Relaxed structures from a DFT study of interstitial Na at the inversion domain boundary of the type IDB* on (10-10) in ZnO (P63mc)

They can include metastable forms and reference structures, such as a clean host or a free molecule. Learned potentials proposed many of the starting structures, and made any amorphous part.

A guest at one site (NaO144Zn144, charge +1), relaxed in r2SCAN:
289
Lattice="9.7068 0 0 0 10.4233 0 0 0 33.7427" pbc="T T T"
O 3.236 3.238 0.837
Zn 0.003 5.21 0.846
Zn 3.236 5.215 0.825
Zn 6.469 5.21 0.846
Zn 3.236 0.004 0.869
O 6.478 3.23 0.878
O 9.7 3.23 0.878
O 6.474 8.442 0.868
O 9.705 8.442 0.868
O 3.236 8.454 0.862
Zn 0 10.417 0.858
Zn 6.471 10.417 0.858
Zn 1.631 2.594 1.745
Zn 4.841 2.594 1.744
O 1.611 0.621 1.825
O 4.861 0.621 1.825
O 8.089 0.613 1.82
Zn 8.089 2.587 1.794
O 1.625 5.847 1.78
O 4.846 5.847 1.78
O 8.089 5.822 1.798
Zn 1.622 7.825 1.777
Zn 4.849 7.825 1.777
Zn 8.089 7.801 1.773
O 1.681 3.245 3.622
O 4.789 3.245 3.622
Zn 8.089 5.149 3.632
Zn 1.661 5.227 3.625
Zn 4.81 5.227 3.625
O 8.089 3.16 3.713
O 1.614 8.441 3.667
O 4.856 8.441 3.667
O 8.089 8.433 3.663
Zn 1.597 10.42 3.682
Zn 4.874 10.42 3.682
Zn 8.089 10.401 3.659
Zn 0.114 2.677 4.535
Zn 6.357 2.677 4.534
Zn 6.473 7.754 4.537
Zn 9.704 7.754 4.537
O 3.235 0.59 4.618
Zn 3.235 2.557 4.604
O 0.005 5.78 4.553
O 3.235 5.842 4.628
O 6.466 5.78 4.552
Zn 3.235 7.823 4.598
O 6.491 0.641 4.688
O 9.686 0.641 4.688
Na 8.088 1.635 6.073
Zn 0.062 5.298 6.431
Zn 6.408 5.298 6.431
O 0.047 8.238 6.446
O 6.422 8.238 6.445
O 3.235 3.172 6.473
O 6.507 3.237 6.469
O 9.67 3.237 6.469
Zn 3.235 5.147 6.481
O 3.235 8.436 6.478
Zn 0.162 10.195 6.495
Zn 6.308 10.195 6.495
Zn 3.235 10.42 6.505
O 1.62 0.59 7.419
O 4.849 0.59 7.418
Zn 1.582 2.629 7.39
Zn 4.888 2.629 7.39
O 1.644 5.746 7.433
O 4.825 5.746 7.433
Zn 1.671 7.76 7.421
Zn 4.798 7.76 7.421
O 8.088 10.363 7.437
O 8.088 5.534 7.471
Zn 8.088 8.224 7.487
Zn 8.088 3.572 7.715
Zn 8.087 0.611 9.277
O 8.088 2.618 9.346
Zn 1.618 0.641 9.402
Zn 4.851 0.641 9.402
O 1.609 2.664 9.352
O 4.86 2.665 9.352
Zn 1.611 5.815 9.415
Zn 4.858 5.815 9.415
Zn 8.088 5.927 9.432
O 1.614 7.848 9.371
O 4.854 7.848 9.371
O 8.087 7.879 9.38
O 3.234 0.02 10.286
O 6.483 0.046 10.273
O 9.691 0.046 10.273
Zn 0.009 3.236 10.321
Zn 6.459 3.236 10.321
Zn 3.234 3.252 10.279
O 3.234 5.229 10.304
O 6.486 5.217 10.294
O 9.689 5.217 10.293
Zn 0.017 8.496 10.302
Zn 3.234 8.462 10.291
Zn 6.451 8.496 10.302
O 3.234 2.626 12.143
O 6.47 7.84 12.148
O 9.705 7.84 12.148
Zn 6.478 0.648 12.167
Zn 9.696 0.648 12.168
Zn 3.234 0.651 12.175
O 6.473 2.624 12.167
O 9.702 2.624 12.167
Zn 3.234 5.869 12.185
Zn 6.469 5.866 12.181
Zn 9.706 5.866 12.18
O 3.234 7.843 12.154
O 1.612 0.021 13.079
O 4.856 0.021 13.079
O 8.087 0.015 13.088
Zn 1.623 3.252 13.099
Zn 4.846 3.252 13.099
Zn 8.087 3.258 13.112
O 1.615 5.23 13.087
O 4.853 5.23 13.087
O 8.087 5.235 13.09
Zn 1.616 8.466 13.099
Zn 4.852 8.466 13.099
Zn 8.087 8.462 13.099
Zn 1.615 0.647 14.962
Zn 4.853 0.647 14.962
Zn 8.088 0.646 14.967
O 1.618 2.624 14.953
O 4.851 2.624 14.953
O 8.088 2.623 14.961
Zn 1.616 5.859 14.969
Zn 4.853 5.859 14.969
Zn 8.088 5.86 14.972
O 1.616 7.836 14.952
O 4.853 7.836 14.952
O 8.088 7.836 14.954
O 0 0.019 15.884
O 3.234 0.019 15.88
O 6.469 0.019 15.884
Zn 0.001 3.253 15.898
Zn 3.234 3.253 15.897
Zn 6.467 3.253 15.898
O -0.001 5.23 15.887
O 3.234 5.23 15.885
O 6.469 5.23 15.887
Zn 3.234 8.465 15.894
Zn 6.47 8.466 15.896
Zn 9.706 8.466 15.896
Zn 3.234 0.65 17.757
Zn -0.001 0.65 17.76
Zn 6.47 0.65 17.76
O 0 2.628 17.756
O 3.234 2.627 17.754
O 6.469 2.628 17.756
Zn -0.001 5.862 17.762
Zn 3.234 5.863 17.76
Zn 6.47 5.862 17.762
O 3.234 7.84 17.752
O 6.47 7.84 17.754
O 9.706 7.84 17.754
O 1.618 0.025 18.683
O 4.851 0.025 18.683
O 8.088 0.025 18.684
Zn 1.617 3.259 18.691
Zn 4.852 3.259 18.691
Zn 8.088 3.259 18.69
O 1.617 5.236 18.684
O 4.852 5.236 18.684
O 8.088 5.236 18.684
Zn 1.617 8.471 18.689
Zn 4.852 8.471 18.689
Zn 8.088 8.471 18.69
Zn 1.617 0.659 20.555
Zn 4.852 0.659 20.555
Zn 8.088 0.66 20.555
O 1.617 2.637 20.554
O 4.852 2.637 20.554
O 8.088 2.637 20.554
Zn 1.617 5.871 20.556
Zn 4.852 5.871 20.555
Zn 8.088 5.871 20.556
O 1.617 7.849 20.554
O 4.852 7.849 20.553
O 8.088 7.849 20.554
O 0 0.037 21.482
O 3.235 0.036 21.483
O 6.47 0.037 21.482
Zn -0.001 3.274 21.478
Zn 3.235 3.274 21.479
Zn 6.47 3.274 21.478
O 0 5.248 21.481
O 3.235 5.248 21.482
O 6.47 5.248 21.481
Zn -0.001 8.486 21.478
Zn 3.235 8.486 21.479
Zn 6.47 8.486 21.478
O 0 2.646 23.35
O 6.471 2.646 23.349
O 6.471 7.859 23.35
Zn 0 0.667 23.356
Zn 3.235 0.667 23.357
Zn 6.471 0.667 23.356
O 3.235 2.646 23.35
Zn 0 5.88 23.355
Zn 3.235 5.88 23.356
Zn 6.471 5.88 23.355
O 0 7.859 23.35
O 3.235 7.859 23.35
O 1.618 0.068 24.269
O 4.853 0.068 24.269
O 8.089 0.069 24.268
Zn 1.618 3.252 24.256
Zn 4.853 3.252 24.256
Zn 8.089 3.252 24.254
O 1.617 5.279 24.266
O 4.853 5.279 24.266
O 8.089 5.279 24.265
Zn 1.618 8.464 24.257
Zn 4.853 8.464 24.257
Zn 8.089 8.464 24.256
Zn 1.619 0.042 26.232
Zn 4.854 0.042 26.232
Zn 8.09 0.042 26.232
O 1.619 3.225 26.227
O 4.854 3.225 26.227
O 8.09 3.225 26.225
Zn 1.618 5.254 26.229
Zn 4.854 5.254 26.229
Zn 8.09 5.254 26.227
O 1.619 8.437 26.228
O 4.854 8.437 26.228
O 8.09 8.437 26.227
O 0 0.642 27.149
O 3.236 0.643 27.15
O 6.472 0.642 27.149
Zn 0 2.622 27.126
Zn 3.236 2.622 27.128
Zn 6.473 2.622 27.127
O 0 5.855 27.143
O 3.236 5.855 27.144
O 6.472 5.855 27.143
Zn 0 7.834 27.128
Zn 3.236 7.834 27.129
Zn 6.472 7.835 27.129
Zn 0.001 0.007 29.011
Zn 3.236 0.007 29.011
Zn 6.472 0.007 29.011
O 3.236 3.244 29.015
O 6.474 3.244 29.012
O 9.705 3.244 29.011
Zn -0.001 5.218 29.003
Zn 3.236 5.218 29.005
Zn 6.474 5.218 29.003
O 0 8.457 29.013
O 3.236 8.457 29.014
O 6.473 8.457 29.013
O 1.618 0.638 29.949
O 4.854 0.638 29.949
O 8.09 0.638 29.949
Zn 1.616 2.616 29.925
Zn 4.857 2.616 29.925
Zn 8.09 2.616 29.93
O 1.617 5.851 29.936
O 4.856 5.851 29.936
O 8.09 5.851 29.94
Zn 1.618 7.829 29.928
Zn 4.855 7.829 29.929
Zn 8.09 7.829 29.93
Zn 1.618 0.007 31.804
Zn 4.855 0.007 31.804
Zn 8.09 0.006 31.803
O 1.611 3.241 31.808
O 4.861 3.241 31.808
O 8.09 3.241 31.813
Zn 1.616 5.219 31.788
Zn 4.857 5.219 31.788
Zn 8.09 5.218 31.793
O 1.616 8.455 31.81
O 4.856 8.455 31.811
O 8.09 8.453 31.813
Zn 3.236 2.607 32.7
Zn 6.475 2.611 32.729
Zn 9.704 2.611 32.729
O 0 5.843 32.74
O 6.472 5.843 32.74
O 3.236 5.851 32.723
Zn 0.001 7.821 32.725
Zn 3.236 7.828 32.721
Zn 6.472 7.821 32.725
O 0 0.634 32.754
O 3.236 0.631 32.756
O 6.472 0.634 32.754

A guest at one site (NaO144Zn144, charge +1), relaxed in r2SCAN:
289
Lattice="9.7068 0 0 0 10.4233 0 0 0 33.7427" pbc="T T T"
Zn 0.021 5.203 0.842
Zn 3.218 5.203 0.842
Zn 6.473 5.209 0.845
O 0.006 3.227 0.863
O 3.233 3.227 0.863
O 6.472 3.231 0.866
O 0.011 8.44 0.863
O 3.227 8.44 0.863
O 6.472 8.439 0.868
Zn 0.006 10.416 0.856
Zn 3.232 10.416 0.856
Zn 6.473 10.416 0.856
O 1.619 0.616 1.816
O 4.853 0.619 1.801
O 8.092 0.619 1.801
Zn 1.619 2.594 1.781
Zn 4.852 2.594 1.768
Zn 8.093 2.594 1.768
O 1.619 5.827 1.827
O 4.842 5.835 1.768
O 8.103 5.835 1.768
Zn 1.619 7.806 1.791
Zn 4.847 7.811 1.768
Zn 8.098 7.811 1.768
Zn 4.808 5.184 3.602
Zn 8.135 5.184 3.602
O 1.618 3.225 3.662
O 4.848 3.212 3.659
O 8.096 3.212 3.659
Zn 1.618 5.203 3.69
O 1.618 8.42 3.681
O 4.831 8.444 3.651
O 8.113 8.444 3.651
Zn 1.618 10.399 3.667
Zn 4.842 10.422 3.655
Zn 8.102 10.422 3.655
O 6.472 5.866 4.441
Zn 6.472 7.849 4.512
O 0.003 0.604 4.624
O 3.233 0.604 4.624
O 6.472 0.601 4.612
Zn 0.011 2.579 4.567
Zn 3.225 2.579 4.567
Zn 6.472 2.578 4.552
O 3.251 5.807 4.639
O 9.693 5.807 4.639
Zn -0.001 7.783 4.585
Zn 3.238 7.783 4.585
Zn 6.471 5.337 6.239
O 6.471 3.242 6.436
O 6.471 8.373 6.435
O 0.005 3.214 6.454
O 3.232 3.214 6.454
Zn 3.268 5.198 6.522
Zn 9.675 5.198 6.522
O 3.24 8.393 6.477
O 9.702 8.393 6.477
Zn 0.021 10.369 6.479
Zn 3.215 10.369 6.479
Zn 6.472 10.35 6.457
Zn 4.814 2.484 7.261
Zn 8.128 2.485 7.261
O 4.858 0.524 7.405
O 8.085 0.525 7.405
O 1.618 0.587 7.404
Zn 1.618 2.62 7.372
O 1.618 5.773 7.415
Zn 1.618 7.803 7.383
Zn 4.861 7.809 7.38
Zn 8.082 7.808 7.38
O 4.93 5.758 7.45
O 8.013 5.758 7.45
Na 6.47 4.233 8.379
O 1.618 2.692 9.342
O 4.93 2.707 9.307
O 8.013 2.707 9.307
Zn 1.618 0.662 9.374
Zn 4.861 0.656 9.377
Zn 8.082 0.657 9.377
Zn 1.618 5.845 9.385
O 1.618 7.878 9.353
O 4.858 7.942 9.353
O 8.085 7.941 9.352
Zn 4.814 5.981 9.496
Zn 8.129 5.98 9.496
Zn 3.268 3.267 10.235
Zn 9.675 3.267 10.235
O 3.24 0.072 10.28
O 6.472 0.092 10.322
O 9.702 0.072 10.28
O 6.471 5.223 10.321
O 0.005 5.251 10.303
O 3.232 5.251 10.303
Zn 0.021 8.52 10.278
Zn 3.215 8.52 10.278
Zn 6.472 8.538 10.3
Zn 6.471 3.128 10.518
O 3.251 2.659 12.118
O 9.693 2.659 12.118
O 0.004 7.861 12.133
O 3.233 7.861 12.133
O 6.472 7.865 12.146
Zn 6.472 0.616 12.245
Zn -0.001 0.683 12.172
Zn 3.238 0.683 12.172
Zn 0.012 5.886 12.19
Zn 3.225 5.886 12.19
Zn 6.472 5.888 12.205
O 6.472 2.599 12.317
O 1.618 0.045 13.077
O 4.831 0.021 13.106
O 8.113 0.021 13.106
Zn 1.619 3.263 13.067
O 1.618 5.241 13.095
O 4.848 5.254 13.098
O 8.096 5.254 13.098
Zn 1.618 8.49 13.09
Zn 4.842 8.467 13.102
Zn 8.102 8.467 13.102
Zn 4.808 3.281 13.155
Zn 8.135 3.281 13.155
O 1.619 2.639 14.93
O 1.619 7.85 14.941
Zn 1.619 0.66 14.966
Zn 4.847 0.655 14.989
Zn 8.098 0.655 14.989
O 4.842 2.631 14.989
O 8.104 2.631 14.989
Zn 1.619 5.872 14.976
Zn 4.852 5.872 14.989
Zn 8.093 5.872 14.989
O 4.853 7.847 14.957
O 8.092 7.847 14.957
O 0.011 0.026 15.894
O 3.227 0.026 15.894
O 6.472 0.027 15.889
Zn 0.021 3.263 15.915
Zn 3.218 3.263 15.915
Zn 6.473 3.258 15.913
O 0.006 5.239 15.894
O 3.233 5.239 15.894
O 6.472 5.235 15.891
Zn 0.006 8.473 15.901
Zn 3.232 8.473 15.901
Zn 6.473 8.474 15.901
Zn 0.006 0.652 17.774
Zn 3.234 0.652 17.774
Zn 6.473 0.652 17.772
O 0.008 2.629 17.765
O 3.231 2.629 17.765
O 6.473 2.629 17.766
Zn 0.003 5.866 17.775
Zn 3.236 5.866 17.775
Zn 6.473 5.864 17.773
O 0.004 7.843 17.755
O 3.236 7.843 17.755
O 6.473 7.841 17.755
O 1.62 0.023 18.695
O 4.854 0.024 18.687
O 8.092 0.024 18.687
Zn 1.62 3.261 18.712
Zn 4.853 3.258 18.7
Zn 8.093 3.258 18.7
O 1.62 5.237 18.693
O 4.855 5.235 18.688
O 8.092 5.235 18.688
Zn 1.62 8.47 18.7
Zn 4.855 8.47 18.696
Zn 8.092 8.47 18.696
Zn 1.62 0.653 20.57
Zn 4.856 0.653 20.565
Zn 8.092 0.653 20.565
O 1.62 2.63 20.567
O 4.855 2.631 20.559
O 8.092 2.631 20.559
Zn 1.62 5.866 20.57
Zn 4.856 5.865 20.565
Zn 8.092 5.865 20.565
O 1.62 7.843 20.558
O 4.856 7.843 20.555
O 8.092 7.843 20.555
O 0.001 0.027 21.488
O 3.239 0.027 21.488
O 6.474 0.027 21.485
Zn 0.001 3.266 21.491
Zn 3.24 3.266 21.491
Zn 6.474 3.265 21.486
O 0.002 5.239 21.487
O 3.239 5.239 21.487
O 6.474 5.239 21.485
Zn 0.002 8.477 21.487
Zn 3.239 8.477 21.487
Zn 6.474 8.477 21.484
Zn 0.002 0.652 23.367
Zn 3.239 0.652 23.367
Zn 6.474 0.652 23.364
O 0.002 2.631 23.356
O 3.239 2.631 23.356
O 6.474 2.632 23.352
Zn 0.002 5.865 23.366
Zn 3.239 5.865 23.367
Zn 6.474 5.865 23.364
O 0.002 7.844 23.352
O 3.239 7.844 23.352
O 6.474 7.844 23.35
O 1.621 0.051 24.271
O 4.857 0.051 24.271
O 8.091 0.051 24.271
Zn 1.621 3.234 24.264
Zn 4.858 3.234 24.263
Zn 8.091 3.234 24.263
O 1.621 5.262 24.27
O 4.857 5.262 24.27
O 8.091 5.262 24.27
Zn 1.621 8.446 24.262
Zn 4.857 8.446 24.262
Zn 8.091 8.446 24.262
Zn 1.621 0.022 26.238
Zn 4.857 0.022 26.238
Zn 8.091 0.022 26.238
O 1.621 3.207 26.23
O 4.857 3.207 26.23
O 8.091 3.207 26.23
Zn 1.621 5.235 26.236
Zn 4.857 5.235 26.237
Zn 8.091 5.235 26.236
O 1.621 8.418 26.229
O 4.857 8.418 26.229
O 8.091 8.418 26.229
O 0.002 0.625 27.148
O 3.239 0.625 27.148
O 6.474 0.625 27.15
Zn 0.002 2.604 27.133
Zn 3.239 2.604 27.133
Zn 6.474 2.604 27.136
O 0.002 5.837 27.145
O 3.239 5.837 27.145
O 6.474 5.837 27.148
Zn 0.002 7.816 27.133
Zn 3.239 7.816 27.133
Zn 6.474 7.816 27.136
O 0.002 3.229 29.013
O 3.239 3.229 29.013
O 6.474 3.23 29.015
Zn 0.001 5.203 29.009
Zn 3.24 5.203 29.009
Zn 6.474 5.203 29.014
O 0.001 8.441 29.013
O 3.239 8.442 29.013
O 6.474 8.441 29.016
Zn 0.002 10.415 29.013
Zn 3.239 10.415 29.013
Zn 6.474 10.415 29.016
O 1.62 0.625 29.942
O 4.856 0.625 29.945
O 8.092 0.625 29.945
Zn 1.62 2.602 29.93
Zn 4.856 2.603 29.935
Zn 8.092 2.603 29.935
O 1.62 5.838 29.933
O 4.855 5.837 29.941
O 8.092 5.837 29.941
Zn 1.62 7.815 29.929
Zn 4.856 7.815 29.935
Zn 8.092 7.815 29.935
O 1.62 3.23 31.807
O 4.855 3.232 31.812
O 8.092 3.232 31.812
Zn 1.62 5.206 31.788
Zn 4.853 5.209 31.8
Zn 8.093 5.209 31.8
O 1.62 8.445 31.805
O 4.854 8.444 31.813
O 8.092 8.444 31.813
Zn 1.62 10.42 31.8
Zn 4.855 10.42 31.804
Zn 8.092 10.42 31.804
O 0.004 0.624 32.745
O 3.236 0.624 32.745
O 6.473 0.626 32.745
Zn 0.003 2.601 32.725
Zn 3.236 2.601 32.725
Zn 6.473 2.603 32.727
O 0.008 5.838 32.735
O 3.231 5.837 32.735
O 6.473 5.838 32.734
Zn 0.006 7.815 32.726
Zn 3.234 7.815 32.726
Zn 6.473 7.815 32.728

A guest at one site (NaO144Zn144, charge +1), relaxed in r2SCAN:
289
Lattice="9.7068 0 0 0 10.4233 0 0 0 33.7427" pbc="T T T"
O 0 3.206 0.87
O 3.238 3.206 0.87
O 6.472 3.174 0.875
Zn 6.472 5.142 0.879
O 3.244 8.348 0.877
O 9.701 8.348 0.877
O 6.472 8.431 0.858
Zn 3.242 10.334 0.883
Zn 9.702 10.334 0.883
Zn 6.472 10.409 0.873
Zn 3.438 5.283 1.008
Zn 9.507 5.283 1.009
O 1.619 0.535 1.809
O 4.844 0.576 1.812
O 8.1 0.576 1.812
Zn 4.848 2.551 1.822
Zn 8.097 2.551 1.822
O 1.619 5.735 1.756
Zn 1.619 7.741 1.818
Zn 1.619 2.477 1.891
O 4.966 5.86 1.912
O 7.979 5.86 1.912
Zn 4.89 7.847 1.85
Zn 8.055 7.847 1.851
O 1.619 3.193 3.69
O 4.854 3.2 3.676
O 8.091 3.2 3.676
Zn 1.619 5.17 3.684
O 1.619 8.383 3.668
O 4.858 8.431 3.708
O 8.087 8.431 3.708
Zn 1.619 10.359 3.71
Zn 4.855 10.408 3.709
Zn 8.09 10.408 3.709
Zn 4.879 5.172 3.777
Zn 8.066 5.172 3.777
O 0.01 0.599 4.614
O 3.228 0.599 4.614
O 6.472 0.609 4.621
Zn 3.242 2.57 4.635
Zn 6.472 2.578 4.63
Zn 9.703 2.57 4.635
O 0.011 5.807 4.61
O 3.227 5.807 4.61
Zn 0 7.782 4.629
Zn 3.238 7.782 4.629
O 6.472 5.827 4.682
Zn 6.472 7.8 4.653
Zn 6.472 -0.001 6.519
O 0 3.228 6.479
O 3.237 3.228 6.479
O 6.472 3.225 6.483
Zn 0.006 5.207 6.516
Zn 3.231 5.207 6.516
O 0.003 8.435 6.478
O 3.235 8.435 6.478
O 6.472 8.445 6.502
Zn 0.002 10.415 6.513
Zn 3.236 10.415 6.513
Zn 6.472 5.203 6.568
O 1.619 0.602 7.405
O 4.85 0.604 7.406
O 8.094 0.604 7.406
Zn 1.619 2.631 7.406
Zn 4.852 2.631 7.409
Zn 8.092 2.631 7.409
O 1.619 5.816 7.41
O 4.841 5.816 7.419
O 8.103 5.816 7.42
Zn 1.619 7.845 7.41
Zn 4.85 7.847 7.415
Zn 8.094 7.847 7.415
Zn 1.618 0.644 9.386
Zn 4.853 0.643 9.388
Zn 8.09 0.643 9.388
O 1.618 2.671 9.36
O 4.854 2.671 9.363
O 8.09 2.671 9.363
Zn 1.618 5.856 9.39
Zn 4.849 5.859 9.4
Zn 8.094 5.859 9.4
O 1.618 7.883 9.364
O 4.852 7.884 9.369
O 8.091 7.884 9.369
O 0.001 0.04 10.285
O 3.235 0.04 10.284
O 6.472 0.041 10.283
Zn 0.001 3.271 10.283
Zn 3.235 3.27 10.283
Zn 6.472 3.272 10.283
O 0.004 5.249 10.29
O 3.233 5.249 10.29
O 6.472 5.251 10.285
Zn 0.003 8.485 10.288
Zn 3.234 8.485 10.287
Zn 6.472 8.485 10.286
O 0 2.643 12.149
O 3.235 2.643 12.149
O 6.471 2.644 12.148
Zn 0 0.67 12.165
Zn 3.235 0.67 12.165
Zn 6.471 0.67 12.164
Zn 0.001 5.881 12.169
Zn 3.234 5.881 12.168
Zn 6.471 5.881 12.166
O 0.001 7.855 12.152
O 3.235 7.855 12.151
O 6.471 7.855 12.15
O 1.618 0.034 13.079
O 4.854 0.033 13.078
O 8.089 0.034 13.079
Zn 1.618 3.267 13.085
Zn 4.853 3.267 13.084
Zn 8.089 3.267 13.084
O 1.618 5.244 13.082
O 4.854 5.245 13.079
O 8.089 5.245 13.08
Zn 1.618 8.48 13.087
Zn 4.853 8.479 13.086
Zn 8.089 8.479 13.086
O 1.617 2.635 14.947
O 4.853 2.635 14.946
O 8.089 2.635 14.946
O 1.617 7.847 14.949
O 4.853 7.847 14.948
O 8.089 7.847 14.948
Zn 1.617 0.658 14.952
Zn 4.853 0.658 14.951
Zn 8.089 0.658 14.951
Zn 1.617 5.87 14.953
Zn 4.853 5.87 14.952
Zn 8.089 5.87 14.952
O -0.001 0.028 15.878
O 3.235 0.028 15.877
O 6.471 0.028 15.877
Zn 0 3.262 15.879
Zn 3.235 3.262 15.879
Zn 6.471 3.262 15.879
O -0.001 5.239 15.877
O 3.236 5.239 15.877
O 6.471 5.239 15.876
Zn -0.001 8.475 15.88
Zn 3.235 8.474 15.88
Zn 6.471 8.474 15.879
Zn 0 0.657 17.744
Zn 3.235 0.657 17.744
Zn 6.471 0.657 17.744
O 0 2.634 17.745
O 3.235 2.634 17.745
O 6.471 2.634 17.745
Zn 0 5.869 17.743
Zn 3.234 5.869 17.743
Zn 6.471 5.869 17.742
O 0 7.846 17.746
O 3.235 7.846 17.746
O 6.471 7.846 17.746
O 1.617 0.03 18.677
O 4.853 0.03 18.676
O 8.089 0.03 18.676
Zn 1.617 3.264 18.671
Zn 4.853 3.264 18.67
Zn 8.089 3.264 18.671
O 1.617 5.241 18.675
O 4.853 5.241 18.673
O 8.089 5.241 18.673
Zn 1.617 8.476 18.673
Zn 4.853 8.477 18.671
Zn 8.089 8.477 18.671
Zn 1.617 0.662 20.539
Zn 4.852 0.662 20.538
Zn 8.089 0.662 20.538
O 1.617 2.64 20.544
O 4.852 2.639 20.543
O 8.089 2.639 20.543
Zn 1.617 5.874 20.537
Zn 4.851 5.874 20.533
Zn 8.09 5.874 20.534
O 1.617 7.851 20.545
O 4.852 7.852 20.543
O 8.089 7.852 20.543
O -0.001 0.038 21.475
O 3.235 0.038 21.475
O 6.471 0.038 21.473
Zn 0 3.276 21.458
Zn 3.235 3.276 21.458
Zn 6.471 3.275 21.456
O 3.236 5.25 21.471
O 6.471 5.249 21.464
O 9.706 5.25 21.471
Zn -0.001 8.488 21.459
Zn 3.235 8.488 21.459
Zn 6.471 8.489 21.455
Zn 0 0.666 23.341
Zn 3.235 0.666 23.341
Zn 6.471 0.666 23.338
O 0.001 2.645 23.338
O 3.234 2.645 23.338
O 6.471 2.644 23.335
Zn 3.237 5.879 23.336
Zn 6.471 5.88 23.326
Zn 9.704 5.879 23.336
O 3.236 7.858 23.34
O 6.471 7.859 23.334
O 9.705 7.858 23.34
Zn 4.854 3.246 24.232
Zn 8.088 3.246 24.232
Zn 1.617 3.251 24.234
O 1.617 5.277 24.25
O 4.858 5.274 24.248
O 8.084 5.274 24.248
Zn 1.617 8.463 24.235
Zn 4.856 8.465 24.233
Zn 8.086 8.465 24.233
O 1.617 0.066 24.262
O 4.854 0.069 24.262
O 8.088 0.069 24.262
Zn 1.618 0.028 26.218
Zn 4.857 0.03 26.218
Zn 8.086 0.03 26.218
O 1.618 3.217 26.217
O 4.856 3.211 26.214
O 8.087 3.211 26.214
Zn 1.618 5.248 26.203
Zn 4.871 5.241 26.199
Zn 8.072 5.241 26.199
O 1.618 8.423 26.217
O 4.862 8.425 26.213
O 8.081 8.425 26.213
O -0.001 0.624 27.142
O 3.237 0.624 27.142
Zn 0 2.602 27.101
Zn 3.236 2.602 27.101
Zn 6.471 2.601 27.108
O 3.248 5.839 27.106
O 9.694 5.84 27.106
Zn 3.242 7.819 27.097
Zn 6.471 7.815 27.116
Zn 9.7 7.819 27.098
O 6.471 0.621 27.154
O 6.471 5.832 27.157
Zn 3.279 5.167 28.935
Zn 9.664 5.167 28.936
O 0.001 3.2 29.008
O 3.236 3.2 29.008
O 6.472 3.21 29.004
Zn 6.472 5.183 29.012
O 3.257 8.433 28.992
O 6.472 8.411 29.016
O 9.687 8.433 28.992
Zn 3.245 10.407 28.995
Zn 6.472 10.386 29.003
Zn 9.698 10.407 28.995
O 1.618 5.859 29.773
Zn 1.618 2.56 29.921
Zn 4.861 2.566 29.913
Zn 8.082 2.566 29.914
Zn 1.618 7.847 29.866
Zn 4.853 7.777 29.923
Zn 8.091 7.777 29.924
O 1.618 0.581 29.952
O 4.857 0.59 29.955
O 8.087 0.59 29.955
O 4.844 5.796 29.958
O 8.1 5.796 29.958
Zn 1.619 5.283 31.549
O 1.619 3.206 31.804
O 4.865 3.183 31.802
O 8.079 3.183 31.802
Zn 4.843 5.16 31.815
Zn 8.101 5.16 31.815
O 1.619 8.344 31.793
O 4.848 8.365 31.817
O 8.096 8.365 31.817
Zn 1.619 10.33 31.795
Zn 4.866 10.341 31.798
Zn 8.078 10.341 31.798
O 0.003 0.528 32.75
O 3.235 0.528 32.75
O 6.472 0.574 32.74
Zn 3.3 2.471 32.699
Zn 6.472 2.55 32.741
Zn 9.644 2.471 32.699
Zn 0.003 7.736 32.743
Zn 3.234 7.736 32.743
Zn 6.472 7.759 32.749
O 0.05 5.73 32.778
O 3.187 5.73 32.777
O 6.472 5.774 32.763
Na 1.619 4.261 33.672
